Relaxed structures: Al3InSe4

A uniaxial stress strained Al3InSe4 along [110]. Positive strain is tensile. The atoms and the rest of the lattice relaxed, so that the only stress is the imposed one.

Al3InSe4 (Pm-3m), relaxed in PBEsol (our DFT code):
{"group": "Pm-3m", "cell": {"a": 5.525}, "sites": [["Al", "3d", 0, 0, 0.5], ["In", "1b", 0.5, 0.5, 0.5], ["Se", "1a", 0, 0, 0], ["Se", "3c", 0, 0.5, 0.5]]}

Al3InSe4 (Pm-3m), relaxed in TM (VASP):
{"group": "Pm-3m", "cell": {"a": 5.511}, "sites": [["Al", "3d", 0, 0, 0.5], ["In", "1b", 0.5, 0.5, 0.5], ["Se", "1a", 0, 0, 0], ["Se", "3c", 0, 0.5, 0.5]]}

Al3InSe4 (Pm-3m), relaxed in optB88-vdW (SIESTA):
{"group": "Pm-3m", "cell": {"a": 5.706}, "sites": [["Al", "3d", 0, 0, 0.5], ["In", "1b", 0.5, 0.5, 0.5], ["Se", "1a", 0, 0, 0], ["Se", "3c", 0, 0.5, 0.5]]}

Al3InSe4 (Pm-3m), -0.8% uniaxial strain along [110], relaxed in PBEsol (our DFT code):
{"group": "Cmmm", "cell": {"a": 7.75, "b": 7.851, "c": 5.533}, "sites": [["Al", "2d", 0, 0, 0.5], ["Al", "4e", 0.25, 0.25, 0], ["In", "2c", 0, 0.5, 0.5], ["Se", "2a", 0, 0, 0], ["Se", "2b", 0, 0.5, 0], ["Se", "4f", 0.25, 0.25, 0.5]]}

Al3InSe4 (Pm-3m), -0.8% uniaxial strain along [110], relaxed in r2SCAN (our DFT code):
{"group": "Cmmm", "cell": {"a": 7.816, "b": 7.91, "c": 5.58}, "sites": [["Al", "2d", 0, 0, 0.5], ["Al", "4e", 0.25, 0.25, 0], ["In", "2c", 0, 0.5, 0.5], ["Se", "2a", 0, 0, 0], ["Se", "2b", 0, 0.5, 0], ["Se", "4f", 0.25, 0.25, 0.5]]}

Al3InSe4 (Pm-3m), -0.8% uniaxial strain along [110], relaxed in TM (VASP):
{"group": "Cmmm", "cell": {"a": 7.731, "b": 7.839, "c": 5.515}, "sites": [["Al", "2d", 0, 0, 0.5], ["Al", "4e", 0.25, 0.25, 0], ["In", "2c", 0, 0.5, 0.5], ["Se", "2a", 0, 0, 0], ["Se", "2b", 0, 0.5, 0], ["Se", "4f", 0.25, 0.25, 0.5]]}

Al3InSe4 (Pm-3m), -0.8% uniaxial strain along [110], relaxed in HSE06 (our DFT code):
{"group": "Cmmm", "cell": {"a": 7.796, "b": 7.892, "c": 5.563}, "sites": [["Al", "2d", 0, 0, 0.5], ["Al", "4e", 0.25, 0.25, 0], ["In", "2c", 0, 0.5, 0.5], ["Se", "2a", 0, 0, 0], ["Se", "2b", 0, 0.5, 0], ["Se", "4f", 0.25, 0.25, 0.5]]}

Al3InSe4 (Pm-3m), +0.8% uniaxial strain along [110], relaxed in PBEsol (our DFT code):
{"group": "Cmmm", "cell": {"a": 7.775, "b": 7.875, "c": 5.516}, "sites": [["Al", "2d", 0, 0, 0.5], ["Al", "4e", 0.25, 0.25, 0], ["In", "2c", 0, 0.5, 0.5], ["Se", "2a", 0, 0, 0], ["Se", "2b", 0, 0.5, 0], ["Se", "4f", 0.25, 0.25, 0.5]]}

Al3InSe4 (Pm-3m), +0.8% uniaxial strain along [110], relaxed in r2SCAN (our DFT code):
{"group": "Cmmm", "cell": {"a": 7.849, "b": 7.942, "c": 5.562}, "sites": [["Al", "2d", 0, 0, 0.5], ["Al", "4e", 0.25, 0.25, 0], ["In", "2c", 0, 0.5, 0.5], ["Se", "2a", 0, 0, 0], ["Se", "2b", 0, 0.5, 0], ["Se", "4f", 0.25, 0.25, 0.5]]}

Al3InSe4 (Pm-3m), +0.8% uniaxial strain along [110], relaxed in TM (VASP):
{"group": "Cmmm", "cell": {"a": 7.748, "b": 7.856, "c": 5.505}, "sites": [["Al", "2d", 0, 0, 0.5], ["Al", "4e", 0.25, 0.25, 0], ["In", "2c", 0, 0.5, 0.5], ["Se", "2a", 0, 0, 0], ["Se", "2b", 0, 0.5, 0], ["Se", "4f", 0.25, 0.25, 0.5]]}

Al3InSe4 (Pm-3m), +0.8% uniaxial strain along [110], relaxed in HSE06 (our DFT code):
{"group": "Cmmm", "cell": {"a": 7.825, "b": 7.921, "c": 5.548}, "sites": [["Al", "2d", 0, 0, 0.5], ["Al", "4e", 0.25, 0.25, 0], ["In", "2c", 0, 0.5, 0.5], ["Se", "2a", 0, 0, 0], ["Se", "2b", 0, 0.5, 0], ["Se", "4f", 0.25, 0.25, 0.5]]}

Al3InSe4 (Pm-3m), +1.6% uniaxial strain along [110], relaxed in PBEsol (our DFT code):
{"group": "Cmmm", "cell": {"a": 7.736, "b": 7.938, "c": 5.507}, "sites": [["Al", "2d", 0, 0, 0.5], ["Al", "4e", 0.25, 0.25, 0], ["In", "2c", 0, 0.5, 0.5], ["Se", "2a", 0, 0, 0], ["Se", "2b", 0, 0.5, 0], ["Se", "4f", 0.25, 0.25, 0.5]]}

Al3InSe4 (Pm-3m), +1.6% uniaxial strain along [110], relaxed in r2SCAN (our DFT code):
{"group": "Cmmm", "cell": {"a": 7.821, "b": 8.005, "c": 5.549}, "sites": [["Al", "2d", 0, 0, 0.5], ["Al", "4e", 0.25, 0.25, 0], ["In", "2c", 0, 0.5, 0.5], ["Se", "2a", 0, 0, 0], ["Se", "2b", 0, 0.5, 0], ["Se", "4f", 0.25, 0.25, 0.5]]}

Al3InSe4 (Pm-3m), +1.6% uniaxial strain along [110], relaxed in TM (VASP):
{"group": "Cmmm", "cell": {"a": 7.698, "b": 7.918, "c": 5.499}, "sites": [["Al", "2d", 0, 0, 0.5], ["Al", "4e", 0.25, 0.25, 0], ["In", "2c", 0, 0.5, 0.5], ["Se", "2a", 0, 0, 0], ["Se", "2b", 0, 0.5, 0], ["Se", "4f", 0.25, 0.25, 0.5]]}

Al3InSe4 (Pm-3m), +1.6% uniaxial strain along [110], relaxed in HSE06 (our DFT code):
{"group": "Cmmm", "cell": {"a": 7.793, "b": 7.984, "c": 5.538}, "sites": [["Al", "2d", 0, 0, 0.5], ["Al", "4e", 0.25, 0.25, 0], ["In", "2c", 0, 0.5, 0.5], ["Se", "2a", 0, 0, 0], ["Se", "2b", 0, 0.5, 0], ["Se", "4f", 0.25, 0.25, 0.5]]}

Al3InSe4 (Pm-3m), +1.6% uniaxial strain along [110], relaxed in optB88-vdW (SIESTA):
{"group": "Cmmm", "cell": {"a": 8.031, "b": 8.198, "c": 5.67}, "sites": [["Al", "2d", 0, 0, 0.5], ["Al", "4e", 0.25, 0.25, 0], ["In", "2c", 0, 0.5, 0.5], ["Se", "2a", 0, 0, 0], ["Se", "2b", 0, 0.5, 0], ["Se", "4f", 0.25, 0.25, 0.5]]}

Al3InSe4 (Pm-3m), +1.6% uniaxial strain along [110], other dimensions held, relaxed in PBEsol (our DFT code):
{"group": "Cmmm", "cell": {"a": 7.813, "b": 7.938, "c": 5.525}, "sites": [["Al", "2d", 0, 0, 0.5], ["Al", "4e", 0.25, 0.25, 0], ["In", "2c", 0, 0.5, 0.5], ["Se", "2a", 0, 0, 0], ["Se", "2b", 0, 0.5, 0], ["Se", "4f", 0.25, 0.25, 0.5]]}

Al3InSe4 (Pm-3m), +1.6% uniaxial strain along [110], other dimensions held, relaxed in r2SCAN (our DFT code):
{"group": "Cmmm", "cell": {"a": 7.879, "b": 8.005, "c": 5.571}, "sites": [["Al", "2d", 0, 0, 0.5], ["Al", "4e", 0.25, 0.25, 0], ["In", "2c", 0, 0.5, 0.5], ["Se", "2a", 0, 0, 0], ["Se", "2b", 0, 0.5, 0], ["Se", "4f", 0.25, 0.25, 0.5]]}

Al3InSe4 (Pm-3m), +1.6% uniaxial strain along [110], other dimensions held, relaxed in TM (VASP):
{"group": "Cmmm", "cell": {"a": 7.793, "b": 7.918, "c": 5.511}, "sites": [["Al", "2d", 0, 0, 0.5], ["Al", "4e", 0.25, 0.25, 0], ["In", "2c", 0, 0.5, 0.5], ["Se", "2a", 0, 0, 0], ["Se", "2b", 0, 0.5, 0], ["Se", "4f", 0.25, 0.25, 0.5]]}

Al3InSe4 (Pm-3m), +1.6% uniaxial strain along [110], other dimensions held, relaxed in HSE06 (our DFT code):
{"group": "Cmmm", "cell": {"a": 7.858, "b": 7.984, "c": 5.557}, "sites": [["Al", "2d", 0, 0, 0.5], ["Al", "4e", 0.25, 0.25, 0], ["In", "2c", 0, 0.5, 0.5], ["Se", "2a", 0, 0, 0], ["Se", "2b", 0, 0.5, 0], ["Se", "4f", 0.25, 0.25, 0.5]]}
